Relaxed surfaces of ThPd3 (Pm-3m)

Miller indices refer to the conventional cell with roughly a = 4.2 Å. A slab's termination, or an adsorbate's site, needn't be the most stable one. Unless it was free, the lattice is the bulk crystal's, which may come from another functional.

A (111) slab (9 Pd and 3 Th atoms), relaxed in RPBE:
12
Lattice="6.0199 0 0 3.0099 5.2134 0 0 0 20.5352" pbc="T T F"
Th 0 0 7.813
Pd 4.528 2.614 7.882
Pd 7.512 2.614 7.882
Pd 6.02 5.199 7.882
Pd 1.505 0.869 10.268
Pd 4.515 0.869 10.268
Pd 3.01 3.476 10.268
Th 6.02 3.476 10.268
Th 3.01 1.738 12.722
Pd 6.02 1.752 12.653
Pd 4.528 4.337 12.653
Pd 7.512 4.337 12.653

A (111) slab with C added as an adsorbate (1 C, 9 Pd and 3 Th atoms), relaxed in RPBE with the first 8 atoms held:
13
Lattice="6.0199 0 0 3.0099 5.2134 0 0 0 20.5352" pbc="T T F"
Th 0 0 6.563
Pd 4.528 2.614 6.632
Pd 7.512 2.614 6.632
Pd 6.02 5.199 6.632
Pd 1.505 0.869 9.018
Pd 4.515 0.869 9.018
Pd 3.01 3.476 9.018
Th 6.02 3.476 9.018
Pd 6.026 1.603 11.43
Pd 4.395 4.407 11.43
Pd 7.639 4.417 11.43
Th 3.01 1.738 11.536
C 6.02 3.476 12.08

A (111) slab with O added as an adsorbate (1 O, 9 Pd and 3 Th atoms), relaxed in RPBE with the first 8 atoms held:
13
Lattice="6.0199 0 0 3.0099 5.2134 0 0 0 20.5352" pbc="T T F"
Th 0 0 6.563
Pd 4.528 2.614 6.632
Pd 7.512 2.614 6.632
Pd 6.02 5.199 6.632
Pd 1.505 0.869 9.018
Pd 4.515 0.869 9.018
Pd 3.01 3.476 9.018
Th 6.02 3.476 9.018
Pd 6.02 1.689 11.282
Pd 4.469 4.292 11.354
Pd 7.571 4.292 11.354
Th 3.01 1.811 11.782
O 3.01 0.082 12.816

A (111) slab with O added as an adsorbate (1 O, 9 Pd and 3 Th atoms), relaxed in RPBE with the first 8 atoms held:
13
Lattice="6.0199 0 0 3.0099 5.2134 0 0 0 20.5352" pbc="T T F"
Th 0 0 6.563
Pd 4.528 2.614 6.632
Pd 7.512 2.614 6.632
Pd 6.02 5.199 6.632
Pd 1.505 0.869 9.018
Pd 4.515 0.869 9.018
Pd 3.01 3.476 9.018
Th 6.02 3.476 9.018
Pd 6.02 1.735 11.286
Pd 4.469 4.415 11.338
Pd 7.571 4.415 11.338
Th 3.01 1.625 11.836
O 3.01 3.241 12.977
